Relaxed crystal structures

ZnGaON (R3m), relaxed in r2SCAN:
{"group": "R3m", "cell": {"a": 3.19, "c": 15.729}, "sites": [["Ga", "3a", 0, 0, 0], ["Zn", "3a", 0, 0, 0.5053], ["O", "3a", 0, 0, 0.122], ["N", "3a", 0, 0, 0.631]]}

ZnAlON (Pmm2), relaxed in r2SCAN:
{"group": "Pmm2", "cell": {"a": 3.152, "b": 3.159, "c": 4.428}, "sites": [["Al", "1a", 0, 0, 0], ["N", "1c", 0.5, 0, 0.2146], ["Zn", "1d", 0.5, 0.5, 0.4708], ["O", "1b", 0, 0.5, 0.777]]}
